Relaxed structures from a DFT study of the I2 stacking fault on (0001) in a random wurtzite Zn0.833Cd0.167O alloy

They can include metastable forms and reference structures, such as a clean host or a free molecule. Learned potentials proposed many of the starting structures, and made any amorphous part.

The alloy (Cd12O72Zn60), relaxed in r2SCAN:
144
Lattice="9.8891 -5.7095 0 0 11.4189 0 -1.6482 -0.9516 15.9043" pbc="T T T"
Zn 1.704 2.793 0.191
Zn 8.181 -2.981 0.296
Zn 4.951 -2.834 0.294
Zn 0.003 0.03 0.339
Zn 3.362 0.002 0.264
Cd 9.816 0.044 0.273
Cd 3.286 5.754 0.341
Zn 1.644 8.702 0.34
Zn 6.552 -0.068 0.366
Zn 4.976 2.765 0.417
Zn 8.191 2.891 0.358
Zn 6.614 5.706 0.441
O 1.85 2.95 2.149
O 3.506 -0.078 2.231
O 8.082 -2.984 2.277
O 4.956 -2.892 2.285
O -0.119 -0.033 2.314
O 8.177 2.879 2.348
O 1.658 8.647 2.346
O 6.621 -0.048 2.351
O 4.966 2.813 2.411
O 6.542 5.685 2.431
O 3.306 5.74 2.519
O -0.009 5.929 2.471
Zn 3.366 -1.913 2.923
Cd -0.006 3.788 2.888
Zn -0.059 9.508 2.92
Zn 8.185 -4.812 3.019
Zn 6.556 -1.933 2.973
Cd 1.722 0.93 2.959
Zn 5.014 0.922 3.009
Zn 8.161 1.018 2.99
Zn 3.367 3.832 3.025
Zn 6.564 3.803 3.031
Zn 4.951 6.694 3.025
Zn 1.691 6.761 3.003
O 3.484 -1.804 4.887
O 1.793 6.632 4.948
O -0.154 9.601 4.889
O 8.216 -4.766 5.013
O 6.615 -1.885 4.965
O 4.942 0.963 4.993
O 8.065 1.043 4.956
O 3.274 3.781 5.018
O 6.521 3.823 5.036
O 4.943 6.709 5.001
O 1.675 0.913 5.139
O 0.025 3.592 5.055
Zn 8.206 -2.875 5.615
Zn 4.989 -2.836 5.63
Zn -0.023 0.015 5.614
Zn 3.345 0.001 5.645
Zn 6.551 -0.01 5.635
Zn 4.903 2.836 5.628
Zn 8.191 2.899 5.594
Cd -0.034 5.694 5.617
Zn 3.354 5.685 5.625
Zn 6.552 5.73 5.577
Zn 1.682 2.804 5.717
Cd 1.669 8.677 5.652
O 6.443 5.807 7.532
O 4.938 -2.825 7.615
O 8.232 -2.659 7.573
O 0.135 -0.114 7.58
O 3.288 -0.071 7.615
O 6.605 0.031 7.637
O 4.761 2.769 7.618
O 8.417 2.781 7.561
O 3.275 5.702 7.623
O 1.596 2.811 7.7
O 0.046 5.71 7.805
O 1.72 8.535 7.823
Zn 6.566 -1.875 8.247
Zn 4.902 0.885 8.201
Cd 8.277 -4.72 8.274
Zn 3.341 -1.903 8.345
Zn 1.689 0.9 8.265
Zn 8.273 0.939 8.273
Zn -0.005 3.818 8.312
Zn 3.205 3.827 8.254
Cd 6.6 3.774 8.257
Zn 1.682 6.646 8.345
Zn 4.87 6.708 8.255
Zn 0.068 9.479 8.316
O 4.804 0.809 10.149
O 6.577 -2.096 10.208
O 8.361 1.043 10.246
O 3.092 3.919 10.238
O 4.93 6.63 10.248
O 3.318 -1.929 10.321
O 1.633 0.928 10.261
O -0.069 3.826 10.303
O 1.647 6.702 10.329
O 0.071 9.57 10.288
O 8.287 -4.758 10.45
O 6.761 3.907 10.45
Zn 1.556 2.824 10.845
Zn 4.929 -2.911 10.917
Zn 3.233 -0.046 10.937
Cd 4.887 2.851 10.851
Zn 8.38 2.886 10.939
Zn 0.035 5.723 10.906
Zn 3.272 5.768 10.917
Zn 1.665 8.583 10.922
Zn 8.228 -2.862 10.951
Zn 0.029 -0.003 10.983
Cd 6.617 -0.045 10.977
Zn 6.591 5.806 10.964
O 1.489 2.736 12.814
O 4.926 -2.831 12.897
O 8.185 -2.835 12.926
O 3.299 -0.022 12.926
O 8.463 2.778 12.897
O 0.026 5.701 12.913
O 3.272 5.868 12.893
O 6.566 5.91 12.934
O 1.668 8.623 12.908
O -0.014 -0.001 12.97
O 4.961 2.628 13.004
O 6.645 -0.047 13.166
Zn 3.307 -1.908 13.546
Zn 1.658 0.914 13.545
Zn -0.045 3.795 13.451
Zn 1.607 6.749 13.525
Zn 8.261 -4.708 13.568
Zn 6.553 -1.976 13.61
Zn 8.307 0.953 13.595
Cd 3.23 3.796 13.589
Cd 6.673 3.825 13.567
Zn 4.905 6.728 13.591
Zn 0.072 9.546 13.608
Zn 4.937 0.818 13.696
O -0.018 3.674 15.411
O 3.31 -1.92 15.533
O 1.725 0.93 15.535
O 1.608 6.861 15.515
O 8.235 -4.761 15.577
O 6.425 -2.068 15.582
O 0.015 -1.797 15.6
O 8.245 1.183 15.567
O 4.874 6.588 15.575
O 4.965 0.874 15.682
O 3.438 3.684 15.757
O 6.597 3.838 15.757

The alloy (Cd12O72Zn60), relaxed in r2SCAN:
144
Lattice="9.8891 -5.7095 0 0 11.4189 0 0 1.9032 15.9057" pbc="T T T"
Zn 9.812 -0.1 0.292
Zn 6.609 -0.016 0.338
Zn 3.318 0.128 0.328
Zn 4.995 2.827 0.329
Zn 1.628 2.864 0.269
Zn 3.294 5.66 0.263
Cd 4.974 8.548 0.28
Cd 1.599 8.621 0.285
Zn 8.269 -2.918 0.354
Zn -0.001 0.073 0.361
Zn 8.203 2.79 0.381
Zn 6.635 5.65 0.438
O 1.5 2.808 2.247
O 3.441 5.826 2.213
O 8.185 -2.905 2.349
O 6.601 -0.05 2.321
O 9.709 -0.122 2.273
O 3.315 0.081 2.334
O 5.131 2.769 2.296
O 9.844 5.76 2.346
O 8.262 2.812 2.375
O 6.606 5.695 2.431
O 4.961 8.583 2.466
O 1.636 8.809 2.478
Zn 1.614 0.951 2.919
Cd 3.323 3.782 2.95
Cd 1.585 6.676 2.918
Zn 9.813 -1.964 2.976
Zn 6.607 -1.899 3.005
Zn 5.012 0.928 2.953
Zn 8.19 0.929 2.988
Zn 6.649 3.792 3.014
Zn 9.799 3.896 2.984
Zn 4.992 6.69 3.036
Zn 8.22 6.659 3.032
Zn 3.359 9.612 2.985
O 1.506 1.045 4.884
O 5.126 1.042 4.913
O 3.458 9.49 4.932
O 6.6 -1.866 4.985
O 9.866 -1.913 4.976
O 8.261 0.971 4.977
O 6.59 3.823 5.003
O 9.714 3.905 4.955
O 4.924 6.643 5.026
O 8.177 6.683 5.032
O 3.315 3.769 5.135
O 1.666 6.458 5.077
Zn 8.211 -2.831 5.576
Zn 6.638 0.009 5.628
Zn 9.85 -0.029 5.612
Zn 8.201 2.849 5.638
Zn 1.62 2.875 5.619
Zn 4.987 2.859 5.64
Zn 6.555 5.698 5.626
Zn 9.848 5.762 5.589
Zn 5.01 8.543 5.634
Cd 1.623 8.567 5.613
Cd 3.311 0.105 5.671
Zn 3.33 5.661 5.708
O 8.101 -2.757 7.529
O 6.585 0.029 7.615
O 9.877 0.192 7.566
O 1.78 2.74 7.586
O 4.931 2.784 7.615
O 8.253 2.886 7.645
O 6.415 5.633 7.616
O 4.928 8.56 7.63
O 0.187 11.35 7.554
O 3.248 5.668 7.691
O 3.37 -0.027 7.84
O 1.7 8.566 7.802
Zn 8.216 0.972 8.247
Zn 6.544 3.747 8.189
Zn 6.529 -1.853 8.254
Zn 1.716 0.917 8.335
Zn 3.336 3.762 8.263
Cd 0.039 3.851 8.286
Cd 8.258 6.626 8.256
Zn 1.644 6.669 8.298
Zn 4.852 6.678 8.255
Zn 0.038 9.51 8.263
Zn 4.995 0.955 8.353
Zn 3.332 9.5 8.353
O 6.434 3.682 10.138
O 6.599 -1.927 10.243
O 8.231 0.738 10.21
O 4.736 6.767 10.24
O 0.127 9.614 10.235
O 4.973 0.929 10.334
O 1.719 0.997 10.312
O 3.276 3.803 10.258
O 1.576 6.672 10.286
O 3.297 9.552 10.337
O 8.429 6.747 10.448
O 0.054 3.819 10.456
Zn 8.257 -2.771 10.949
Zn 6.583 -0.055 10.943
Zn 3.323 0.015 10.93
Zn 4.869 2.823 10.93
Cd 8.259 2.808 10.911
Zn 3.191 5.69 10.876
Cd 6.543 5.717 10.856
Zn 1.675 8.56 10.887
Zn 4.942 8.622 10.884
Zn 9.887 0.001 10.984
Zn 1.684 2.859 10.973
Zn 0.144 11.433 10.981
O 8.256 -2.686 12.909
O 3.325 0.035 12.927
O 6.571 0.033 12.934
O 4.907 2.867 12.915
O 3.109 5.628 12.854
O 1.645 8.527 12.883
O 4.976 8.742 12.851
O 9.85 0.034 12.962
O 1.645 2.864 12.952
O 6.603 5.521 13.012
O 0.226 11.291 12.952
O 8.238 2.796 13.087
Zn 3.26 9.543 13.437
Zn 4.942 0.987 13.544
Zn 6.614 -1.85 13.573
Zn 8.209 0.899 13.628
Zn 1.728 0.997 13.577
Zn 6.569 3.688 13.646
Zn 3.28 3.801 13.578
Zn 0.033 3.854 13.562
Zn 1.593 6.673 13.569
Cd 4.871 6.694 13.576
Cd 8.335 6.671 13.612
Zn 0.019 9.432 13.592
O 3.266 9.364 15.399
O 4.925 1.121 15.531
O 6.751 9.362 15.543
O 8.176 0.852 15.607
O 1.67 1.183 15.552
O 9.741 3.674 15.573
O 0.008 3.823 15.556
O 6.595 3.762 15.623
O 3.313 3.903 15.574
O 1.619 6.66 15.573
O 4.989 6.638 15.757
O 8.294 6.607 15.811

The alloy (Cd12O72Zn60), relaxed in r2SCAN:
144
Lattice="9.8891 -5.7095 0 0 11.4189 0 1.6482 -0.9516 15.8958" pbc="T T T"
Zn 8.27 -2.864 0.323
Zn 4.929 -2.732 0.326
Zn 3.282 0.015 0.289
Zn 6.636 -0.039 0.309
Zn 9.839 -0.044 0.348
Zn 1.594 2.775 0.275
Zn 4.983 2.766 0.274
Cd 6.641 5.724 0.345
Cd 3.172 5.812 0.33
Zn 1.597 8.639 0.32
Zn 0.058 -0.005 0.403
Zn 8.277 2.749 0.405
O 5.138 2.902 2.231
O 8.262 -2.908 2.31
O 4.949 -2.785 2.335
O 3.146 -0.056 2.262
O 6.788 -0.103 2.271
O 9.911 -0.036 2.338
O 1.494 2.747 2.259
O 1.578 8.602 2.309
O 8.265 2.807 2.405
O 9.854 5.682 2.393
O 6.617 5.721 2.532
O 3.275 5.95 2.524
Zn 6.661 -1.944 2.935
Cd 3.293 3.801 2.895
Zn 3.235 9.497 2.909
Zn 8.263 -4.746 3.029
Zn 9.855 -1.92 2.969
Zn 1.592 0.914 2.995
Cd 4.982 0.873 2.979
Zn 8.295 0.92 3.012
Zn 6.664 3.813 3.042
Zn 9.856 3.808 3.018
Zn 1.544 6.752 2.992
Zn 5.007 6.75 3.005
O 3.141 -1.814 4.876
O 6.776 -1.812 4.898
O 8.25 -4.716 5.006
O 9.914 -1.88 4.962
O 1.626 0.947 4.991
O 8.237 0.966 5
O 6.578 3.78 5.037
O 9.819 3.827 5.024
O 5.104 6.637 4.952
O 1.461 6.765 4.957
O 3.323 3.596 5.063
O 4.963 0.905 5.157
Zn 9.86 -5.689 5.578
Zn 8.29 -2.839 5.625
Zn 3.262 0.014 5.622
Zn 6.64 -0.002 5.644
Zn 9.845 -0.008 5.638
Zn 1.615 2.835 5.609
Zn 8.207 2.838 5.639
Cd 3.262 5.705 5.592
Zn 6.658 5.684 5.635
Zn 1.596 8.618 5.595
Cd 4.956 -2.742 5.659
Zn 4.98 2.803 5.716
O 9.748 -5.612 7.533
O 8.237 -2.823 7.612
O 3.423 -0.116 7.586
O 6.583 -0.069 7.615
O 9.903 0.034 7.64
O 8.066 2.777 7.634
O 1.641 3.047 7.565
O 6.578 5.703 7.636
O 1.829 8.492 7.559
O 4.896 2.812 7.703
O 5.018 -2.882 7.829
O 3.35 5.711 7.783
Zn 9.867 -1.877 8.24
Zn 8.196 0.885 8.198
Zn 8.175 -4.706 8.254
Zn 3.366 -1.94 8.326
Zn 6.641 -1.901 8.343
Zn 4.983 0.9 8.263
Cd 1.686 0.998 8.289
Zn 3.291 3.824 8.3
Zn 6.498 3.828 8.265
Cd 9.91 3.778 8.267
Zn 1.693 6.646 8.263
Zn 4.975 6.645 8.345
O 8.091 0.809 10.148
O 9.883 -2.102 10.199
O 8.237 6.646 10.249
O 1.792 6.74 10.234
O 3.368 -1.856 10.296
O 6.618 -1.919 10.318
O 4.919 0.929 10.26
O 3.219 3.828 10.29
O 6.376 3.922 10.259
O 4.939 6.703 10.33
O 1.691 0.95 10.462
O 10.08 3.9 10.464
Cd 8.192 2.856 10.822
Zn 8.232 -2.889 10.922
Zn 4.973 -2.833 10.92
Zn 6.518 -0.038 10.943
Cd 9.922 -0.043 10.937
Zn 4.826 2.819 10.851
Zn 3.341 5.709 10.93
Zn 6.577 5.788 10.901
Zn 9.885 -5.616 10.97
Zn 3.322 -0.009 10.986
Zn 1.64 2.848 10.962
Zn 1.803 8.567 10.951
O 4.719 2.725 12.824
O 9.837 -5.53 12.941
O 4.99 -2.779 12.904
O 8.236 -2.755 12.901
O 6.567 0.017 12.933
O 1.588 2.856 12.933
O 3.356 5.667 12.94
O 6.592 5.921 12.878
O 1.896 8.409 12.91
O 3.263 -0.026 12.97
O 8.246 2.667 12.981
O 9.941 -0.024 13.116
Zn 3.216 3.777 13.542
Cd 6.482 3.827 13.461
Cd 10.007 3.793 13.536
Zn 4.92 6.768 13.52
Zn 8.214 -4.618 13.571
Zn 3.367 -1.899 13.595
Zn 6.601 -1.864 13.569
Zn 9.883 -1.932 13.618
Zn 8.242 0.847 13.638
Zn 4.909 0.916 13.572
Zn 1.649 0.976 13.563
Zn 1.728 6.591 13.643
O 8.208 -4.572 15.549
O 3.126 3.685 15.523
O 4.931 6.907 15.506
O 11.492 -4.826 15.559
O 3.303 -1.868 15.573
O 9.893 -1.946 15.591
O 6.598 -1.813 15.569
O 4.932 0.95 15.571
O 8.29 0.896 15.618
O 6.53 3.677 15.627
O 1.692 6.601 15.634
O 10.076 3.662 15.724

The alloy (Cd12O72Zn60), relaxed in r2SCAN:
144
Lattice="9.8891 -5.7095 0 0 11.4189 0 0 -1.9032 15.9096" pbc="T T T"
Zn 1.602 0.913 0.212
Zn 3.301 -1.865 0.256
Zn 9.83 -1.926 0.267
Zn 6.611 -1.809 0.324
Zn 4.951 0.963 0.317
Zn 8.21 0.985 0.324
Zn 3.306 3.691 0.306
Cd 1.636 6.625 0.314
Cd 5.014 6.69 0.298
Zn 8.283 -4.696 0.381
Zn 6.628 3.759 0.411
Zn 9.886 3.841 0.376
O 3.291 -2.121 2.23
O 9.698 -1.8 2.247
O 1.466 0.812 2.173
O 6.565 -1.838 2.309
O 5.068 1.047 2.296
O 8.226 1.007 2.319
O 3.434 3.85 2.276
O 8.21 -4.707 2.377
O 6.635 3.834 2.41
O 9.87 3.77 2.362
O 1.651 6.591 2.512
O 4.99 6.676 2.478
Cd 3.3 -0.049 2.949
Cd 1.6 2.857 2.89
Zn 9.794 -5.759 2.977
Zn 4.986 -2.841 2.959
Zn 8.164 -2.814 2.977
Zn 6.628 0.036 2.977
Zn 9.811 0.031 2.967
Zn 5 2.894 3.007
Zn 8.238 2.854 3.019
Zn 3.363 5.694 2.979
Zn 6.612 5.715 3.02
Zn 1.617 8.527 2.95
O 5.117 -2.749 4.923
O 9.72 0.069 4.941
O 3.446 5.606 4.933
O 1.517 8.65 4.917
O 9.86 -5.721 4.982
O 8.252 -2.825 4.972
O 6.585 0.024 4.975
O 4.925 2.829 5.007
O 8.185 2.862 5.031
O 6.594 5.734 5.007
O 3.308 -0.036 5.135
O 1.662 2.642 5.054
Zn 6.633 -3.799 5.619
Zn 9.841 -3.834 5.603
Zn 1.616 -0.934 5.626
Zn 4.983 -0.934 5.642
Zn 8.185 -0.949 5.636
Zn 6.552 1.891 5.622
Zn 9.854 1.929 5.579
Cd 1.606 4.732 5.65
Zn 8.212 4.771 5.578
Cd 3.324 7.656 5.637
Zn 3.327 1.856 5.704
Zn 5.017 4.714 5.657
O 8.102 4.861 7.531
O 0.189 7.525 7.547
O 6.588 -3.777 7.609
O 9.882 -3.611 7.56
O 1.775 -1.062 7.591
O 4.93 -1.016 7.613
O 8.251 -0.914 7.64
O 6.408 1.824 7.613
O 4.93 4.747 7.648
O 3.246 1.86 7.694
O 1.703 4.752 7.827
O 3.373 7.57 7.819
Zn 8.217 -2.83 8.236
Zn 6.541 -0.062 8.195
Cd 8.262 2.817 8.224
Zn 4.99 -2.852 8.331
Cd 0.037 0.048 8.295
Zn 3.333 -0.049 8.27
Zn 1.643 2.855 8.319
Zn 4.849 2.868 8.271
Zn 0.038 5.693 8.277
Zn 6.53 5.763 8.258
Zn 1.723 8.524 8.308
Zn 3.334 5.689 8.373
O 6.433 -0.13 10.143
O 8.239 -3.055 10.198
O 0.137 5.795 10.245
O 4.975 -2.872 10.31
O 3.275 -0.023 10.266
O 1.581 2.868 10.306
O 4.734 2.965 10.258
O 6.594 5.696 10.25
O 1.722 8.611 10.284
O 8.43 2.958 10.412
O 3.3 5.742 10.359
O 0.058 0.011 10.467
Cd 6.561 1.914 10.829
Zn 6.587 -3.841 10.925
Zn 4.874 -0.993 10.947
Cd 8.259 -0.992 10.927
Zn 3.195 1.864 10.867
Zn 1.682 4.754 10.927
Zn 4.948 4.822 10.914
Zn 8.252 4.846 10.95
Zn 0.139 7.637 10.937
Zn 3.327 7.639 10.909
Zn 9.882 -3.805 10.98
Zn 1.679 -0.965 10.99
O 3.109 1.763 12.839
O 6.596 -3.715 12.908
O 4.923 -0.956 12.937
O 1.669 4.714 12.943
O 4.99 4.944 12.894
O 8.233 4.937 12.911
O 0.203 7.504 12.893
O 3.341 7.675 12.895
O 9.839 -3.774 12.957
O 1.622 -0.987 12.979
O 6.62 1.721 12.98
O 8.259 -0.962 13.101
Cd 4.864 2.856 13.519
Zn 3.278 5.783 13.451
Zn 8.227 -2.856 13.624
Zn 4.955 -2.838 13.578
Zn 3.271 -0.056 13.58
Zn 0.017 0.046 13.556
Zn 1.607 2.818 13.551
Cd 8.335 2.874 13.611
Zn 0.036 5.682 13.598
Zn 6.625 5.839 13.569
Zn 1.714 8.545 13.583
Zn 6.572 -0.09 13.654
O 3.299 5.849 15.406
O 9.887 -5.707 15.548
O 6.782 -5.553 15.538
O 1.657 2.65 15.531
O 4.953 -2.824 15.578
O 8.247 -2.796 15.598
O 3.284 -0.086 15.574
O 6.573 -0.002 15.627
O 9.753 0.108 15.565
O 1.627 8.533 15.563
O 4.962 2.68 15.685
O 8.227 2.908 15.804

The alloy (Cd12O72Zn60), relaxed in r2SCAN:
144
Lattice="9.8891 -5.7095 0 0 11.4189 0 1.6482 0.9516 15.901" pbc="T T T"
Zn 9.872 -1.933 0.342
Zn 3.309 -1.843 0.306
Zn 6.635 -1.831 0.305
Zn 1.628 0.932 0.318
Zn 4.924 0.888 0.295
Zn 8.213 0.983 0.329
Zn 3.223 3.639 0.27
Cd 1.587 6.652 0.265
Cd 5.037 6.689 0.254
Zn 8.301 -4.7 0.384
Zn 6.641 3.764 0.376
Zn 9.876 3.87 0.372
O 3.101 3.635 2.224
O 6.628 -1.87 2.284
O 9.85 -1.872 2.341
O 4.927 0.733 2.268
O 1.593 0.918 2.311
O 8.239 0.997 2.322
O 3.297 9.477 2.307
O 6.753 3.89 2.361
O 9.898 3.858 2.353
O 5.126 6.743 2.431
O 8.285 6.725 2.378
O 1.492 6.753 2.445
Zn 3.227 -0.036 2.904
Zn 6.639 -0.002 2.924
Cd 3.316 5.671 2.934
Zn 4.998 8.636 2.933
Zn 8.214 -2.812 2.975
Zn 9.816 0.005 3.014
Zn 1.523 2.787 2.986
Cd 4.97 2.803 2.958
Zn 8.313 2.862 3.003
Zn 6.695 5.742 3.045
Zn 9.865 5.717 3.01
Zn 1.625 8.631 2.977
O 3.138 0.091 4.873
O 6.763 0.098 4.892
O 5.091 8.534 4.89
O 8.214 -2.814 4.963
O 9.894 0.017 5.006
O 1.599 2.842 4.988
O 8.256 2.871 5.001
O 6.585 5.691 5.042
O 9.818 5.728 5.02
O 1.513 8.657 4.952
O 4.964 2.813 5.149
O 3.325 5.49 5.104
Zn 9.823 -3.782 5.564
Cd 4.95 -0.853 5.642
Zn 8.266 -0.943 5.626
Zn 3.257 1.925 5.605
Zn 6.645 1.91 5.635
Zn 9.871 1.906 5.635
Zn 1.606 4.731 5.614
Zn 8.207 4.74 5.641
Cd 3.289 7.592 5.639
Zn 6.636 7.594 5.635
Zn 1.597 10.516 5.586
Zn 4.994 4.7 5.729
O 9.728 -3.705 7.519
O 8.229 -0.927 7.612
O 3.425 1.788 7.572
O 6.582 1.832 7.609
O 9.906 1.941 7.642
O 8.059 4.678 7.629
O 1.642 4.95 7.573
O 6.566 7.609 7.631
O 1.827 10.391 7.551
O 4.9 4.712 7.715
O 5.016 -0.99 7.816
O 3.353 7.611 7.821
Zn 9.862 0.024 8.229
Zn 8.194 2.789 8.195
Cd 9.904 5.681 8.245
Zn 8.163 -2.805 8.263
Zn 3.366 -0.037 8.307
Zn 6.634 0.001 8.336
Zn 4.982 2.798 8.264
Cd 1.678 2.891 8.267
Zn 3.291 5.714 8.318
Zn 6.501 5.732 8.271
Zn 1.689 8.552 8.274
Zn 4.979 8.549 8.375
O 8.084 2.722 10.144
O 9.886 -0.202 10.191
O 1.783 8.65 10.247
O 8.235 -2.876 10.255
O 3.369 0.047 10.278
O 6.62 -0.025 10.313
O 4.922 2.826 10.262
O 3.229 5.725 10.309
O 6.385 5.823 10.26
O 1.705 2.861 10.439
O 10.067 5.805 10.434
O 4.95 8.596 10.36
Cd 8.195 4.759 10.85
Zn 9.905 -3.714 10.944
Zn 8.238 -0.989 10.918
Zn 4.966 -0.926 10.912
Zn 6.522 1.857 10.939
Cd 9.907 1.854 10.928
Zn 4.844 4.717 10.857
Zn 3.33 7.611 10.928
Zn 6.59 7.672 10.933
Zn 1.792 10.492 10.935
Zn 3.32 1.89 10.983
Zn 1.638 4.749 10.966
O 4.756 4.613 12.832
O 9.901 -3.617 12.903
O 4.977 -0.89 12.896
O 8.261 -0.864 12.899
O 6.574 1.887 12.928
O 1.596 4.777 12.942
O 3.315 7.58 12.946
O 6.63 7.786 12.919
O 1.867 10.368 12.891
O 3.26 1.863 12.966
O 8.25 4.569 13.009
O 9.898 1.883 13.106
Zn 8.285 -2.731 13.546
Zn 3.244 5.674 13.518
Zn 4.922 8.647 13.474
Zn 3.365 -0.006 13.614
Zn 6.608 -0.002 13.55
Zn 9.891 -0.013 13.64
Zn 4.914 2.781 13.552
Zn 1.678 2.902 13.587
Cd 6.493 5.697 13.561
Cd 9.986 5.733 13.569
Zn 1.669 8.546 13.577
Zn 8.211 2.749 13.669
O 4.944 8.727 15.439
O 8.461 -2.713 15.509
O 6.621 -0.028 15.538
O 4.934 2.726 15.534
O 11.357 3.005 15.535
O 3.281 5.532 15.491
O 3.286 0 15.598
O 9.937 0.046 15.62
O 1.682 2.857 15.582
O 8.192 2.827 15.654
O 6.559 5.505 15.745
O 9.87 5.777 15.756

The alloy (Cd12O72Zn60), relaxed in r2SCAN:
144
Lattice="9.8891 -5.7095 0 0 11.4189 0 -1.6482 0.9516 15.9071" pbc="T T T"
Zn 9.828 -1.995 0.216
Cd 1.664 6.632 0.214
Zn 3.326 -1.818 0.276
Zn 1.629 0.894 0.265
Zn 4.923 0.965 0.327
Zn 8.17 0.984 0.275
Zn 8.272 -4.731 0.363
Zn 6.612 -1.819 0.353
Zn 3.286 3.707 0.354
Zn 6.599 3.767 0.387
Cd 5.011 6.704 0.395
Zn 0.003 9.529 0.365
O 1.63 0.73 2.245
O -0.183 3.663 2.176
O 3.35 -1.882 2.263
O 6.551 -1.852 2.348
O 4.92 1.005 2.312
O 8.068 1.058 2.262
O 3.411 3.884 2.331
O 6.581 3.849 2.379
O 8.194 6.647 2.355
O 1.83 6.716 2.391
O 0.018 9.459 2.36
O 4.994 6.71 2.58
Zn 3.333 -0.012 2.914
Zn 8.21 2.898 2.947
Cd -0.03 5.708 2.891
Zn 1.73 8.607 2.921
Zn -0.06 11.372 2.912
Zn 8.131 -2.89 2.976
Zn 4.931 -2.79 3.02
Zn 6.529 0.044 2.971
Cd 1.636 2.788 2.969
Zn 4.98 2.872 2.997
Zn 3.366 5.717 3.084
Zn 6.607 5.694 3.072
O -0.141 0.081 4.883
O 3.47 0.1 4.881
O 8.117 2.923 4.928
O 1.821 8.517 4.878
O 8.2 -2.86 4.98
O 4.933 -2.794 5.002
O 6.614 0.038 4.967
O 4.949 2.875 4.997
O 0.02 5.495 5.06
O 3.277 5.679 5.074
O 6.546 5.714 5.082
O 1.656 2.808 5.152
Zn 8.197 -0.972 5.607
Cd 1.672 -0.873 5.638
Zn 4.989 -0.915 5.623
Zn -0.049 1.913 5.616
Zn 3.342 1.909 5.632
Zn 6.572 1.916 5.628
Zn 8.218 4.775 5.592
Cd 0.013 7.591 5.632
Zn 3.361 7.589 5.645
Zn 6.543 7.639 5.571
Zn 1.672 4.697 5.725
Zn 4.911 4.739 5.656
O 6.446 -3.693 7.526
O 4.94 -0.912 7.608
O 8.235 -0.755 7.565
O 0.12 1.787 7.581
O 3.283 1.834 7.605
O 6.611 1.943 7.636
O 4.764 4.677 7.644
O 8.435 4.666 7.556
O 3.275 7.612 7.638
O 1.592 4.712 7.711
O 1.726 -0.991 7.814
O 0.062 7.607 7.813
Zn 6.571 0.029 8.238
Zn 4.896 2.785 8.196
Cd 6.622 5.683 8.22
Zn 4.875 -2.794 8.254
Cd 8.276 -2.807 8.292
Zn 0.076 -0.04 8.311
Zn 3.341 0.004 8.336
Zn 1.683 2.798 8.26
Zn 8.287 2.833 8.279
Zn -0.008 5.716 8.325
Zn 3.197 5.731 8.264
Zn 1.684 8.549 8.377
O 4.783 2.718 10.145
O 6.59 -0.203 10.2
O 4.942 8.55 10.245
O 0.074 0.044 10.284
O 3.326 -0.02 10.312
O 1.624 2.829 10.256
O 8.382 2.934 10.251
O -0.072 5.726 10.315
O 3.08 5.826 10.252
O 6.779 5.809 10.413
O 1.649 8.598 10.36
O 8.295 -2.848 10.465
Cd 4.903 4.768 10.817
Zn 6.597 -3.72 10.949
Zn 4.937 -0.991 10.926
Zn 1.677 -0.925 10.914
Zn 3.218 1.86 10.944
Cd 6.609 1.86 10.926
Zn 1.548 4.716 10.858
Zn 8.379 4.781 10.932
Zn 0.039 7.608 10.944
Zn 3.299 7.676 10.914
Zn 8.231 -0.956 10.983
Zn 0.032 1.889 10.984
O 1.463 4.616 12.831
O 6.575 -3.631 12.911
O 1.694 -0.884 12.896
O 4.947 -0.87 12.908
O 3.259 1.897 12.931
O 8.445 4.646 12.889
O 3.342 7.799 12.89
O 8.187 -0.935 12.963
O -0.02 1.861 12.968
O 4.952 4.582 12.973
O 0.031 7.571 12.966
O 6.598 1.886 13.104
Zn 8.262 -2.836 13.547
Zn -0.042 5.658 13.54
Cd 3.202 5.72 13.538
Zn 1.65 8.65 13.466
Zn 4.969 -2.732 13.586
Zn 0.065 -0.019 13.587
Zn 3.311 0.018 13.576
Zn 6.573 -0.012 13.625
Zn 1.615 2.803 13.589
Zn 4.902 2.767 13.635
Zn 8.266 2.824 13.582
Cd 6.68 5.719 13.594
O 1.702 8.751 15.423
O 8.253 -2.929 15.536
O -0.005 5.488 15.522
O 5.125 -2.709 15.555
O 3.334 0.045 15.57
O 6.601 0.039 15.602
O 1.622 2.792 15.581
O 4.882 2.861 15.607
O 8.09 2.946 15.552
O -0.018 11.381 15.565
O 3.279 5.568 15.704
O 6.576 5.727 15.788
